Relaxed structures from a DFT study of interstitial H near the interface of SiO2 on Si0.75Ge0.25(110) strained to Si

They can include metastable forms and reference structures, such as a clean host or a free molecule. Learned potentials proposed many of the starting structures, and made any amorphous part.

A periodic cell (Ge24H7O73Si128, charge -1), relaxed in r2SCAN:
232
Lattice="10.8886 0 0 0 11.5491 0 -0.1192 0.8476 31.2664" pbc="T T T"
H 10.807 11.077 0.197
Si 1.254 0.208 0.481
Si 1.51 4.021 0.557
Si 1.463 7.896 0.61
Si 7.941 2.128 0.669
Si 2.817 5.995 0.678
Si 7.939 6.071 0.655
Si 2.666 9.903 0.746
Si 6.6 0.203 0.843
Si 2.784 2.059 0.767
Si 8.046 9.927 0.802
Si 6.68 4.103 0.853
Si 6.679 8.025 0.87
Si -0.01 4.096 2.45
Si 9.506 2.148 2.499
Si 9.48 6.011 2.474
Ge -0.006 7.948 2.533
Si 0.071 0.292 2.618
Si 9.55 9.951 2.609
Si 3.989 6.025 2.714
Si 3.947 9.899 2.709
Si 5.321 0.229 2.782
Si 3.985 2.134 2.761
Ge 5.35 4.082 2.801
Ge 5.343 7.981 2.809
Si 8.135 2.179 4.471
Si 1.263 4.141 4.484
Si 8.165 6.025 4.491
Si 6.768 0.269 4.611
Si 2.635 6.035 4.606
Si 1.274 7.94 4.589
Ge 8.171 9.883 4.578
Si 1.207 0.274 4.656
Ge 2.6 2.185 4.659
Si 6.817 4.108 4.651
Si 6.798 7.932 4.672
Ge 2.614 9.904 4.661
Ge 9.438 2.158 6.49
Ge 10.845 4.135 6.49
Si 4.055 6.033 6.504
Si 9.473 6.073 6.458
Si 10.839 7.968 6.535
Si 5.438 0.243 6.555
Si 10.823 0.235 6.587
Ge 4.063 2.2 6.595
Si 5.449 4.138 6.56
Si 5.413 7.958 6.576
Si 4.061 9.883 6.572
Si 9.485 9.877 6.574
Ge 8.108 6.052 8.421
Ge 1.325 0.258 8.522
Si 6.772 0.255 8.485
Si 2.686 2.211 8.536
Si 8.102 2.183 8.473
Si 1.314 4.095 8.475
Si 6.755 4.097 8.496
Ge 2.694 6.04 8.472
Si 1.315 7.986 8.467
Si 6.729 7.992 8.528
Si 2.718 9.863 8.51
Si 8.125 9.885 8.494
Si 9.47 2.18 10.396
Si -0.028 4.077 10.407
Si 4.057 6.077 10.427
Ge 9.529 6.054 10.392
Si 0.001 8.012 10.427
Si 9.496 9.892 10.41
Ge 5.388 11.806 10.441
Si 3.996 2.195 10.469
Ge 5.399 4.119 10.463
Si 5.413 7.977 10.483
Si 4.019 9.853 10.474
Si 10.836 11.813 10.472
Si 8.117 2.187 12.322
Si 1.304 4.094 12.349
Ge 2.662 6.058 12.35
Si 2.667 2.182 12.401
Si 6.768 4.089 12.417
Ge 8.123 6.047 12.378
Si 1.294 8.014 12.403
Si 6.731 7.985 12.437
Si 2.694 9.894 12.423
Ge 8.148 9.892 12.381
Si 1.33 11.8 12.382
Si 6.76 11.828 12.396
Si 4.046 2.168 14.31
Ge 9.507 2.213 14.251
Si -0.003 4.147 14.294
Si 5.416 4.07 14.34
Ge 4.09 6.062 14.325
Si 9.519 6.06 14.299
Si 5.408 11.821 14.32
Si -0.038 7.976 14.351
Si 5.415 8.03 14.397
Si 4.021 9.916 14.391
Si 9.476 9.862 14.367
Ge 0.005 11.779 14.367
Si 1.45 4.096 16.151
Ge 8.069 6.057 16.187
Si 2.772 2.166 16.272
Ge 8.188 2.193 16.266
Si 6.728 4.094 16.281
Si 2.725 6.03 16.258
Si 8.072 9.906 16.25
Si 6.745 11.824 16.25
Ge 1.305 7.969 16.356
Si 6.682 8.02 16.392
Si 2.704 9.922 16.382
Si 1.344 11.847 16.353
Si 9.514 5.949 18.033
Si 0.175 4.195 18.06
Si 4.11 2.183 18.225
Si 9.652 2.325 18.17
Si 4.024 5.999 18.2
Si 10.672 7.975 18.244
Si 9.409 9.961 18.152
Si 5.447 11.797 18.208
Si 5.437 4.117 18.261
Si -0.047 11.812 18.274
Si 5.284 7.95 18.374
Si 3.992 9.978 18.387
O 8.576 5.526 19.327
H 3.188 2.161 19.401
O 8.601 2.762 19.366
O 1.027 4.344 19.482
O 3.065 6.027 19.539
O 8.505 10.061 19.532
O 6.439 11.731 19.525
O 6.379 4.125 19.627
O 0.832 11.589 19.651
O 6.084 7.671 19.811
O 3.116 10.291 19.764
Si 7.968 4.147 19.927
Si 1.893 5.352 20.415
Si 7.432 10.848 20.441
Si 0.27 7.935 20.531
Si 1.765 10.659 20.599
O 0.985 6.549 21.014
O 1.077 9.257 21.014
H 9.831 7.981 21.17
Si 6.099 8.201 21.336
O 6.648 9.724 21.301
O 8.364 4.159 21.467
O 8.14 11.882 21.459
O 2.52 4.52 21.633
O 4.615 8.255 22.001
O 1.966 11.479 21.967
O 6.972 7.226 22.314
O 4.994 4.002 22.49
O 3.134 2.119 22.559
Si 3.401 3.71 22.689
Si 7.753 0.863 22.938
O 6.682 2.064 22.894
Si 8.786 4.647 22.927
O 9.213 6.216 23.006
Si 2.125 1.007 23.164
Si 6.14 3.45 23.512
O 10.02 3.765 23.456
Si 8.103 7.302 23.496
Si 4.433 8.376 23.611
O 8.404 8.899 23.644
O 9.091 1.303 23.697
O 0.761 1.732 23.658
O 7.037 11.216 23.722
O 7.408 4.424 23.766
O 3.179 9.298 23.994
Si 10.244 2.321 24.169
O 3.005 4.104 24.214
O 4.13 6.893 24.204
O 5.804 8.995 24.236
Si 7.224 9.771 24.378
O 2.756 11.811 24.458
O 5.415 3.291 24.953
O 0.837 10.173 24.959
Si 2.446 10.321 25.021
O 7.834 6.872 25.053
H 0.387 9.338 25.102
Si 3.977 3.815 25.492
Si 3.632 6.692 25.74
O 10.084 2.536 25.769
O 2.023 6.903 25.856
O 7.594 10.006 25.927
O 10.298 7.152 26.106
O 9.054 4.887 26.337
O 4.083 5.232 26.271
Si 8.814 6.486 26.296
O 3.375 2.659 26.404
H 6.389 12.222 26.372
O 3.017 10.088 26.522
O 4.386 7.835 26.577
Si 0.813 7.035 26.925
Si 9.453 3.44 26.959
Si 6.754 10.939 26.975
Si 4.124 9.236 27.343
O 5.447 10.121 27.406
O 1.464 1.297 27.548
O 8.127 2.8 27.647
O 8.147 7.059 27.649
Si 2.716 2.286 27.821
O 1.029 8.36 27.805
O 0.832 5.81 27.944
O 10.51 3.576 28.172
O 7.622 11.169 28.3
O 2.235 3.68 28.506
O 9.746 9.561 28.622
O 3.815 1.509 28.726
O 10.001 12.158 28.673
Si 0.837 4.44 28.787
Si 0.724 12.195 28.841
O 7.452 4.961 28.943
O 3.803 8.793 28.869
Si 7.466 3.36 29.026
Si 7.439 6.559 29.014
Si 0.411 9.261 28.987
O 1.223 10.658 29.015
O 5.928 2.908 29.134
O 5.915 7.114 29.093
Si 9.004 10.938 29.063
Si 4.775 2.072 29.899
Si 4.753 7.938 29.88
O 1.201 1.543 30.089
O 8.323 2.897 30.335
O 0.613 4.777 30.348
O 8.307 7.013 30.317
O 0.509 8.579 30.447
O 8.718 10.836 30.634
O 3.795 6.916 30.692
O 5.513 0.912 30.757
O 3.893 2.983 30.897
O 5.499 8.976 30.868
H 3.524 10.764 30.895
H 5.598 4.964 30.991

A periodic cell (Ge24H7O73Si128, charge -1), relaxed in r2SCAN:
232
Lattice="10.8886 0 0 0 11.5491 0 -0.1192 0.8476 31.2664" pbc="T T T"
Si 1.555 4.135 0.513
Si 1.544 0.283 0.598
Si 7.907 2.159 0.573
H 10.601 2.199 0.552
Si 7.973 6.053 0.637
Si 2.904 2.203 0.745
Si 2.906 6.049 0.677
Si 1.486 7.898 0.687
Si 2.781 9.859 0.7
Si 6.629 0.215 0.845
Si 8.089 9.944 0.824
Si 6.669 4.127 0.85
Si 6.748 8.034 0.857
Si 9.832 2.204 1.902
Si 0.09 4.177 2.437
Si 0.077 0.259 2.495
Si 9.503 6.019 2.474
Ge 0.009 7.956 2.585
Si 9.55 9.939 2.639
Si 4.045 6.036 2.726
Si 4.008 9.902 2.709
Si 5.363 0.245 2.793
Si 4.049 2.176 2.768
Ge 5.417 4.111 2.843
Ge 5.409 7.985 2.802
Si 8.259 2.185 4.336
Si 1.285 4.159 4.502
Si 8.189 6.013 4.5
Si 1.237 0.273 4.56
Si 6.81 0.35 4.629
Ge 2.619 2.198 4.635
Si 2.67 6.045 4.612
Si 1.3 7.941 4.619
Ge 2.644 9.902 4.644
Ge 8.166 9.925 4.607
Si 6.891 4.059 4.681
Si 6.84 7.939 4.678
Ge 9.412 2.164 6.446
Si 5.455 0.252 6.548
Si 10.832 0.261 6.518
Si 5.472 4.146 6.548
Ge 10.851 4.122 6.5
Si 4.081 6.041 6.514
Si 9.5 6.075 6.462
Ge 4.078 2.207 6.586
Si 5.433 7.97 6.57
Si 10.854 7.976 6.554
Si 4.08 9.897 6.572
Si 9.511 9.892 6.576
Ge 8.12 6.054 8.419
Ge 1.336 0.267 8.472
Si 6.787 0.268 8.483
Si 2.699 2.217 8.527
Si 8.132 2.188 8.47
Si 1.325 4.099 8.479
Si 6.769 4.093 8.492
Ge 2.706 6.047 8.475
Si 1.328 7.993 8.483
Si 6.75 8.002 8.524
Si 2.728 9.87 8.504
Si 8.143 9.898 8.496
Si 9.481 2.183 10.402
Si -0.016 4.08 10.413
Si 4.071 6.08 10.43
Ge 9.537 6.056 10.398
Si 0.009 8.015 10.437
Si 9.508 9.899 10.416
Si -0.038 11.819 10.443
Ge 5.405 11.81 10.442
Si 4.008 2.197 10.464
Ge 5.414 4.121 10.459
Si 5.426 7.982 10.477
Si 4.031 9.859 10.47
Si 8.131 2.187 12.332
Si 2.678 2.183 12.397
Si 1.315 4.097 12.356
Si 6.777 4.089 12.417
Ge 8.133 6.047 12.388
Ge 2.674 6.06 12.356
Si 1.304 8.016 12.412
Si 6.741 7.987 12.436
Si 2.706 9.895 12.422
Ge 8.159 9.895 12.39
Si 1.341 11.801 12.363
Si 6.77 11.83 12.404
Si 4.054 2.167 14.31
Ge 9.518 2.212 14.264
Si 0.008 4.147 14.305
Si 5.425 4.068 14.338
Ge 4.096 6.062 14.338
Si 9.527 6.058 14.315
Si 5.418 11.821 14.329
Si -0.03 7.976 14.362
Si 5.426 8.028 14.397
Si 4.03 9.914 14.394
Si 9.483 9.861 14.381
Ge 0.015 11.777 14.354
Si 1.455 4.094 16.166
Ge 8.081 6.048 16.212
Si 2.777 2.163 16.27
Ge 8.203 2.188 16.284
Si 6.739 4.086 16.276
Si 2.729 6.03 16.276
Si 8.08 9.904 16.272
Si 1.353 11.843 16.343
Si 6.755 11.822 16.263
Ge 1.305 7.967 16.372
Si 6.692 8.013 16.392
Si 2.712 9.917 16.385
Si 0.192 4.188 18.086
Si 9.518 5.933 18.072
Si 4.112 2.174 18.223
Si 9.667 2.32 18.193
Si 5.443 4.103 18.246
Si 4.035 5.985 18.215
Si 9.412 9.966 18.182
Si 5.456 11.793 18.221
Si 10.666 7.968 18.264
Si -0.03 11.806 18.27
Si 5.294 7.94 18.369
Si 4.007 9.968 18.387
H 3.193 2.162 19.402
O 8.631 2.743 19.41
O 8.605 5.496 19.384
O 1.048 4.332 19.508
O 6.439 11.737 19.547
O 6.385 4.1 19.61
O 3.106 5.986 19.577
O 8.535 10.11 19.579
O 0.859 11.577 19.641
O 6.117 7.675 19.797
O 3.134 10.266 19.77
Si 7.963 4.119 19.955
Si 1.917 5.335 20.446
Si 0.284 7.92 20.544
Si 7.43 10.867 20.477
Si 1.78 10.643 20.592
O 1.015 6.544 21.028
O 1.085 9.249 21.019
H 9.851 7.958 21.2
Si 6.124 8.189 21.325
O 6.653 9.719 21.315
O 8.26 4.117 21.519
O 8.088 11.902 21.53
O 2.518 4.511 21.688
O 4.642 8.208 21.997
O 1.983 11.464 21.959
O 7.007 7.211 22.29
O 3.123 2.101 22.604
O 4.972 3.988 22.6
Si 3.376 3.691 22.758
Si 7.716 0.838 23.029
O 6.62 2.017 23.041
Si 8.739 4.596 22.965
O 9.203 6.156 23.018
Si 2.106 0.978 23.169
O 9.989 3.716 23.456
Si 8.121 7.275 23.485
O 0.73 1.69 23.641
Si 6.099 3.421 23.634
Si 4.469 8.331 23.605
O 8.441 8.869 23.646
O 9.054 1.277 23.792
O 7.037 11.163 23.802
O 7.39 4.376 23.857
O 3.232 9.28 23.977
Si 10.236 2.292 24.194
O 4.151 6.857 24.217
O 5.848 8.916 24.237
O 2.944 4.056 24.285
Si 7.254 9.705 24.414
O 2.698 11.768 24.474
O 0.798 10.058 24.804
H 0.372 9.201 24.881
O 7.841 6.859 25.047
Si 2.394 10.252 24.97
O 5.348 3.283 25.072
Si 3.895 3.801 25.585
O 10.159 2.546 25.797
Si 3.627 6.708 25.75
O 2.028 7 25.816
O 7.627 9.899 25.972
O 10.311 7.18 26.093
O 9.114 4.896 26.317
O 3.995 5.242 26.328
Si 8.837 6.488 26.278
O 3.262 2.675 26.533
O 2.857 10.002 26.506
H 6.775 12.253 26.505
O 4.394 7.853 26.581
Si 0.826 7.006 26.898
Si 9.468 3.448 26.957
Si 6.808 10.877 26.996
O 5.315 10.31 27.11
Si 4.095 9.29 27.271
O 8.096 2.816 27.549
O 8.179 7.039 27.639
O 1.356 1.27 27.748
O 0.91 5.654 27.741
Si 2.63 2.238 27.946
O 1.023 8.208 27.942
O 10.437 3.584 28.252
O 7.485 10.811 28.46
O 9.872 11.977 28.54
O 2.15 3.575 28.725
O 9.695 9.38 28.73
Si 0.796 4.453 28.804
O 7.293 4.954 28.84
O 3.904 8.94 28.838
O 3.699 1.425 28.853
O 5.848 2.819 28.947
Si 7.367 3.353 28.901
Si 0.555 12.066 28.934
Si 7.426 6.545 28.979
O 5.945 7.198 29.05
Si 0.371 9.133 29.08
O 1.138 10.559 29.064
Si 8.944 10.768 29.11
Si 4.811 8.043 29.848
Si 4.786 2.043 29.885
O 8.185 2.89 30.216
O 0.621 4.99 30.313
O 8.319 6.918 30.288
O 0.715 1.249 30.362
O 0.491 8.515 30.56
O 3.829 7.046 30.654
O 8.877 10.884 30.711
O 5.545 0.911 30.75
O 5.585 9.042 30.848
O 4.011 3.049 30.884
H 3.632 10.651 30.85
H 5.57 5.063 31.003

A periodic cell (Ge24H7O73Si128, charge +1), relaxed in HSE06:
232
Lattice="10.8886 0 0 0 11.5491 0 -0.1192 0.8476 31.2664" pbc="T T T"
Si 1.498 4.103 0.555
Si 7.982 6.095 0.637
Si 1.486 0.33 0.651
Si 2.854 6.044 0.683
Si 1.456 7.908 0.656
Si 2.719 9.888 0.716
Si 2.886 2.214 0.801
Si 7.902 2.155 0.791
Si 6.688 4.154 0.827
Si 8.069 9.924 0.814
Si 6.611 0.188 0.878
Si 6.695 8.031 0.851
Si 0.006 0.291 2.533
Si 9.526 2.206 2.526
Si 0.022 4.139 2.469
Si 9.491 6.031 2.48
Ge 0.018 7.952 2.581
Si 9.534 9.921 2.629
Si 4.022 6.046 2.713
Si 3.978 9.908 2.704
Si 5.336 0.252 2.809
Si 4.041 2.186 2.804
Ge 5.409 4.121 2.817
Ge 5.385 7.997 2.805
Si 8.149 2.194 4.502
Si 1.284 4.165 4.503
Si 8.199 6.049 4.505
Si 1.239 0.27 4.564
Si 6.781 0.286 4.634
Si 2.672 6.045 4.611
Si 1.301 7.941 4.62
Ge 8.181 9.901 4.612
Ge 2.61 2.203 4.664
Si 6.858 4.136 4.671
Si 6.818 7.945 4.681
Ge 2.644 9.902 4.652
Si 10.849 0.242 6.524
Ge 9.47 2.17 6.503
Ge -0.023 4.155 6.506
Si 4.08 6.044 6.512
Si 9.494 6.093 6.473
Si 5.456 0.256 6.575
Ge 4.077 2.209 6.605
Si 5.468 4.147 6.564
Si -0.025 7.98 6.557
Si 5.431 7.971 6.58
Si 4.083 9.898 6.576
Si 9.512 9.887 6.588
Ge 8.122 6.064 8.43
Ge 1.346 0.266 8.481
Si 6.792 0.264 8.499
Si 2.699 2.222 8.541
Si 8.12 2.19 8.481
Si 1.335 4.108 8.489
Si 6.774 4.103 8.498
Ge 2.716 6.052 8.479
Si 1.337 7.998 8.482
Si 6.747 8.008 8.531
Si 2.738 9.872 8.509
Si 8.145 9.897 8.502
Si 9.489 2.187 10.399
Si -0.013 4.084 10.414
Si 4.077 6.088 10.434
Ge 9.546 6.064 10.403
Si 0.018 8.023 10.434
Si 9.513 9.9 10.415
Si -0.037 11.82 10.443
Si 4.01 2.202 10.471
Ge 5.414 4.125 10.462
Si 5.429 7.988 10.483
Si 4.035 9.86 10.474
Ge 5.403 11.814 10.451
Si 8.133 2.192 12.323
Si 2.676 2.187 12.396
Si 1.32 4.101 12.351
Si 6.784 4.093 12.412
Ge 2.674 6.067 12.354
Ge 8.135 6.054 12.387
Si 1.308 8.024 12.407
Si 6.744 7.994 12.436
Si 2.708 9.901 12.419
Ge 8.162 9.899 12.388
Si 1.346 11.804 12.358
Si 6.777 11.836 12.405
Si 4.058 2.171 14.298
Ge 9.524 2.217 14.251
Si 5.424 4.071 14.324
Si 0.011 4.154 14.295
Ge 4.103 6.068 14.329
Si 9.536 6.065 14.306
Ge 0.018 11.779 14.346
Si 5.419 11.826 14.322
Si -0.026 7.982 14.352
Si 5.427 8.037 14.392
Si 4.033 9.922 14.386
Si 9.487 9.864 14.375
Si 1.464 4.099 16.146
Ge 8.077 6.058 16.191
Si 2.782 2.168 16.254
Ge 8.201 2.192 16.268
Si 6.745 4.09 16.252
Si 2.731 6.036 16.263
Si 8.078 9.91 16.257
Si 1.36 11.85 16.33
Si 6.754 11.826 16.254
Ge 1.309 7.974 16.36
Si 6.692 8.023 16.385
Si 2.713 9.925 16.371
Si 9.521 5.939 18.045
Si 0.195 4.199 18.061
Si 4.119 2.181 18.201
Si 9.676 2.33 18.172
Si 5.451 4.104 18.217
Si 4.044 5.984 18.197
Si 10.66 7.978 18.242
Si 9.413 9.977 18.164
Si 5.452 11.796 18.212
Si -0.028 11.816 18.251
Si 5.286 7.947 18.359
Si 3.998 9.974 18.377
H 3.195 2.178 19.373
O 8.65 2.752 19.391
O 8.609 5.499 19.35
O 1.047 4.345 19.479
O 6.434 11.734 19.534
O 6.399 4.096 19.571
O 3.121 5.968 19.556
O 8.536 10.124 19.556
O 0.854 11.589 19.623
O 6.1 7.689 19.789
O 3.114 10.265 19.753
Si 7.972 4.125 19.923
Si 1.92 5.338 20.417
Si 0.284 7.922 20.519
Si 7.431 10.87 20.457
Si 1.765 10.649 20.573
O 1.035 6.558 20.994
O 1.059 9.263 21.009
H 9.855 7.94 21.181
Si 6.123 8.201 21.314
O 6.662 9.723 21.3
O 8.26 4.134 21.488
O 8.091 11.898 21.517
O 2.503 4.509 21.664
O 4.649 8.223 21.999
O 1.945 11.454 21.957
O 7.006 7.23 22.286
O 3.092 2.101 22.583
O 4.955 3.97 22.573
Si 3.359 3.688 22.725
Si 8.72 4.603 22.936
Si 7.706 0.831 23.008
O 6.618 2.012 23.018
O 9.189 6.158 23.019
Si 2.084 0.98 23.15
O 9.957 3.716 23.448
Si 8.112 7.281 23.48
O 0.704 1.682 23.633
Si 6.088 3.414 23.597
Si 4.467 8.344 23.6
O 8.44 8.871 23.665
O 9.036 1.266 23.796
O 7.369 4.378 23.822
O 7.026 11.161 23.785
O 3.248 9.314 23.971
Si 10.213 2.292 24.166
O 4.111 6.881 24.216
H 0.402 9.621 24.172
O 2.942 4.058 24.256
O 5.845 8.909 24.25
Si 7.243 9.71 24.407
O 2.664 11.774 24.464
O 5.347 3.27 25.042
O 7.827 6.856 25.042
O 0.838 9.882 24.983
Si 2.411 10.257 24.98
Si 3.901 3.808 25.54
Si 3.61 6.701 25.746
O 10.144 2.554 25.783
O 2.011 6.937 25.872
O 7.6 9.935 25.969
O 10.279 7.156 26.134
O 4.022 5.236 26.298
Si 8.806 6.495 26.276
O 9.053 4.894 26.35
O 3.256 2.702 26.512
O 2.901 10.051 26.514
H 6.625 12.255 26.456
O 4.368 7.842 26.589
Si 9.485 3.463 26.934
Si 0.798 7.069 26.92
Si 6.768 10.897 26.98
O 5.335 10.245 27.238
Si 4.08 9.267 27.292
O 8.141 2.808 27.616
O 8.119 7.042 27.632
O 1.39 1.332 27.838
Si 2.66 2.319 27.942
O 0.835 5.796 27.907
O 1.009 8.329 27.897
O 10.454 3.6 28.24
O 7.502 10.948 28.421
O 9.871 12.088 28.606
O 2.17 3.668 28.697
O 9.692 9.471 28.719
O 3.771 1.545 28.835
Si 0.79 4.497 28.823
Si 7.433 3.401 28.921
O 3.849 8.869 28.85
O 7.438 4.973 28.987
Si 7.437 6.59 29.007
Si 0.556 12.143 28.995
O 5.918 7.127 29.104
Si 0.363 9.203 29.065
Si 8.935 10.844 29.096
O 5.97 2.862 29.166
O 1.114 10.639 29.158
Si 4.758 7.983 29.856
Si 4.79 2.083 29.955
H 9.25 2.503 30.084
O 8.384 2.895 30.29
O 8.328 7.02 30.297
O 0.615 1.36 30.432
O 0.537 4.843 30.384
O 0.474 8.536 30.529
O 3.786 6.974 30.668
O 8.829 10.949 30.699
O 5.51 0.921 30.807
H 3.546 10.762 30.844
O 3.984 3.068 30.937
O 5.513 8.996 30.861
H 5.601 4.989 30.974

A periodic cell (Ge24H7O73Si128, charge +1), relaxed in HSE06:
232
Lattice="10.8886 0 0 0 11.5491 0 -0.1192 0.8476 31.2664" pbc="T T T"
Si 1.788 0.322 0.343
Si 1.48 4.111 0.525
Si 7.906 2.17 0.629
Si 7.966 6.085 0.622
Si 1.43 7.891 0.642
Si 2.976 2.302 0.731
Si 2.849 6.042 0.672
Si 2.786 9.803 0.692
Si 6.678 4.154 0.843
Si 6.701 8.035 0.821
Si 8.041 9.953 0.764
Si 6.605 0.232 0.861
H 0.719 0.409 1.552
Si 9.418 2.262 2.489
Si 0.012 4.126 2.46
Si 9.476 6.022 2.463
Ge 0.009 7.941 2.581
Si 9.45 9.856 2.627
Si 4.008 6.054 2.71
Si 3.985 9.912 2.713
Si 5.341 0.252 2.797
Si 4.043 2.182 2.786
Ge 5.394 4.135 2.817
Ge 5.39 7.996 2.786
Si 10.635 0.298 2.855
Si 8.115 2.209 4.511
Si 1.264 4.173 4.496
Si 8.189 6.045 4.5
Si 6.758 0.293 4.639
Ge 2.599 2.22 4.643
Si 2.656 6.051 4.607
Si 1.278 7.939 4.626
Ge 8.136 9.893 4.64
Si 1.247 0.272 4.658
Si 6.825 4.149 4.683
Si 6.79 7.928 4.686
Ge 2.632 9.887 4.651
Ge 9.446 2.179 6.505
Ge 10.852 4.158 6.506
Si 4.052 6.044 6.518
Si 9.476 6.091 6.472
Si 10.819 0.247 6.584
Si 5.436 0.258 6.579
Ge 4.059 2.211 6.598
Si 5.445 4.154 6.576
Si 5.409 7.965 6.587
Si 10.844 7.978 6.564
Si 4.068 9.897 6.579
Si 9.493 9.884 6.599
Ge 8.106 6.063 8.431
Ge 1.334 0.267 8.518
Si 6.774 0.266 8.502
Si 2.683 2.226 8.54
Si 8.101 2.193 8.486
Si 1.316 4.108 8.492
Si 6.754 4.105 8.507
Ge 2.694 6.052 8.487
Si 1.318 7.999 8.488
Si 6.729 8.005 8.535
Si 2.722 9.87 8.514
Si 8.123 9.896 8.51
Si 9.471 2.189 10.404
Si -0.03 4.084 10.418
Si 4.06 6.089 10.439
Ge 9.53 6.064 10.404
Si 0 8.023 10.439
Si 9.495 9.9 10.422
Si 3.996 2.204 10.471
Ge 5.398 4.127 10.471
Si 5.414 7.986 10.487
Si 4.022 9.86 10.477
Ge 5.387 11.815 10.454
Si 10.831 11.82 10.466
Si 8.117 2.193 12.327
Si 2.663 2.187 12.396
Si 1.306 4.101 12.354
Si 6.77 4.094 12.42
Ge 2.66 6.067 12.359
Ge 8.121 6.054 12.388
Si 1.294 8.024 12.41
Si 6.73 7.992 12.44
Si 2.694 9.9 12.421
Ge 8.146 9.899 12.392
Si 1.333 11.804 12.372
Si 6.763 11.836 12.406
Si 4.045 2.171 14.299
Ge 9.512 2.218 14.251
Si 5.411 4.071 14.332
Si 0 4.154 14.297
Ge 4.091 6.068 14.334
Si 9.524 6.065 14.304
Si 5.405 11.826 14.322
Si -0.038 7.982 14.354
Si 5.414 8.037 14.396
Si 4.021 9.921 14.386
Si 9.476 9.863 14.376
Ge 0.005 11.78 14.356
Si 1.453 4.098 16.149
Ge 8.068 6.057 16.186
Si 6.746 11.827 16.248
Si 2.771 2.168 16.255
Ge 8.192 2.193 16.267
Si 6.734 4.091 16.259
Si 2.719 6.035 16.266
Si 8.067 9.909 16.256
Si 1.349 11.85 16.336
Ge 1.297 7.973 16.362
Si 6.682 8.021 16.386
Si 2.7 9.924 16.368
Si 9.513 5.941 18.039
Si 0.186 4.198 18.067
Si 4.11 2.18 18.201
Si 9.666 2.329 18.171
Si 5.44 4.105 18.227
Si 4.032 5.985 18.201
Si 10.652 7.977 18.245
Si 9.404 9.974 18.161
Si 5.443 11.795 18.203
Si -0.039 11.814 18.257
Si 5.276 7.946 18.361
Si 3.992 9.975 18.368
O 8.585 5.503 19.331
H 3.184 2.171 19.371
O 8.627 2.753 19.375
O 1.04 4.343 19.482
O 8.519 10.113 19.546
O 6.424 11.729 19.521
O 6.384 4.099 19.583
O 3.106 5.973 19.556
O 0.846 11.589 19.623
O 3.114 10.278 19.739
O 6.088 7.689 19.789
Si 7.962 4.128 19.918
Si 1.91 5.338 20.425
Si 7.421 10.867 20.449
Si 0.28 7.928 20.523
Si 1.768 10.653 20.571
O 1.018 6.555 20.996
O 1.076 9.259 20.991
H 9.851 7.96 21.182
Si 6.108 8.204 21.315
O 6.652 9.725 21.295
O 8.289 4.142 21.473
O 8.084 11.901 21.495
O 2.499 4.516 21.671
O 1.968 11.464 21.944
O 4.629 8.238 21.988
O 6.983 7.231 22.29
O 3.104 2.106 22.571
O 4.958 3.984 22.559
Si 3.366 3.691 22.724
Si 8.738 4.617 22.924
Si 7.711 0.844 22.986
O 6.622 2.025 22.989
O 9.186 6.179 23.006
Si 2.093 0.986 23.142
O 9.978 3.735 23.439
Si 8.095 7.283 23.481
O 0.72 1.7 23.617
Si 6.101 3.427 23.575
Si 4.447 8.357 23.591
O 9.047 1.287 23.748
O 8.416 8.873 23.667
O 7.38 4.392 23.795
O 7.034 11.18 23.776
O 3.204 9.294 23.968
Si 10.222 2.302 24.149
O 4.116 6.885 24.199
O 5.817 8.945 24.236
O 2.958 4.051 24.261
Si 7.227 9.728 24.401
O 2.69 11.792 24.457
H 0.41 9.22 24.652
O 0.798 10.069 24.857
O 5.376 3.292 25.026
O 7.82 6.851 25.041
Si 2.396 10.28 24.96
Si 3.934 3.817 25.537
Si 3.614 6.709 25.728
O 10.133 2.541 25.76
O 2.01 6.955 25.842
O 7.575 9.944 25.966
O 10.285 7.137 26.109
O 9.056 4.878 26.325
O 4.023 5.25 26.29
Si 8.803 6.471 26.268
H 6.62 0.722 26.465
O 3.334 2.701 26.524
O 2.888 10.039 26.493
O 4.373 7.852 26.568
Si 9.47 3.439 26.925
Si 0.801 7.032 26.904
Si 6.756 10.912 26.985
O 5.318 10.267 27.243
Si 4.075 9.272 27.275
O 8.153 2.79 27.62
O 8.136 7.025 27.631
O 1.421 1.299 27.7
Si 2.671 2.299 27.915
O 0.881 5.771 27.885
O 0.988 8.3 27.874
O 10.483 3.587 28.184
O 7.496 10.943 28.425
O 9.896 12.047 28.526
O 2.167 3.63 28.689
O 9.677 9.457 28.717
Si 0.791 4.467 28.796
O 3.841 8.858 28.832
Si 0.581 12.109 28.849
O 3.715 1.521 28.887
O 7.385 4.941 28.936
O 5.968 2.804 29.048
Si 7.481 3.347 28.978
Si 7.423 6.539 28.984
Si 0.35 9.188 29.032
O 5.912 7.118 29.08
O 1.132 10.609 29.075
Si 8.94 10.851 29.077
Si 4.756 7.968 29.829
Si 4.815 2.111 29.908
O 0.776 1.343 30.272
O 8.311 2.915 30.32
O 8.307 6.977 30.287
O 0.548 4.852 30.354
O 0.469 8.544 30.509
O 3.768 6.978 30.655
O 8.854 10.959 30.686
O 5.454 0.949 30.828
O 5.506 8.977 30.845
H 3.633 10.629 30.84
O 4.068 3.177 30.878
H 5.593 5.066 30.99
